Relaxed surfaces of HfZrTi6N8 (Fm-3m)

Miller indices refer to the conventional cell with roughly a = 8.7 Å. A slab's termination, or an adsorbate's site, needn't be the most stable one. Unless it was free, the lattice is the bulk crystal's, which may come from another functional.

A (100) slab (3 Hf, 24 N, 18 Ti and 3 Zr atoms), relaxed in r2SCAN with the first 16 atoms held:
48
Lattice="6.1294 0 0 0 6.1294 0 0 0 25.8504" pbc="T T F"
Zr 0 0 11.834
Ti 3.065 0 11.834
N 1.543 1.543 11.834
N 4.586 1.543 11.834
Ti 0 3.065 11.834
Hf 3.065 3.065 11.834
N 1.543 4.586 11.834
N 4.586 4.586 11.834
N 0 0 14.016
N 3.065 0 14.001
Ti 1.532 1.532 14.001
Ti 4.597 1.532 14.001
N 0 3.065 14.001
N 3.065 3.065 13.986
Ti 1.532 4.597 14.001
Ti 4.597 4.597 14.001
N 1.522 1.522 7.475
N 4.608 1.522 7.475
Zr 3.065 3.065 7.545
N 1.522 4.608 7.475
N 4.608 4.608 7.475
Hf 0 0 7.56
Ti 3.065 0 7.716
Ti 0 3.065 7.716
N 0 0 9.613
N 3.065 3.065 9.646
N 3.065 0 9.69
Ti 1.539 1.539 9.704
Ti 4.59 1.539 9.704
N 0 3.065 9.69
Ti 1.539 4.59 9.704
Ti 4.59 4.59 9.704
Ti 3.065 0 16.133
Ti 0 3.065 16.133
Hf 0 0 16.15
N 1.521 1.521 16.169
N 4.609 1.521 16.169
Zr 3.065 3.065 16.152
N 1.521 4.609 16.169
N 4.609 4.609 16.169
Ti 1.537 1.537 18.189
Ti 4.592 1.537 18.189
Ti 1.537 4.592 18.189
Ti 4.592 4.592 18.189
N 3.065 0 18.323
N 0 3.065 18.323
N 0 0 18.374
N 3.065 3.065 18.412
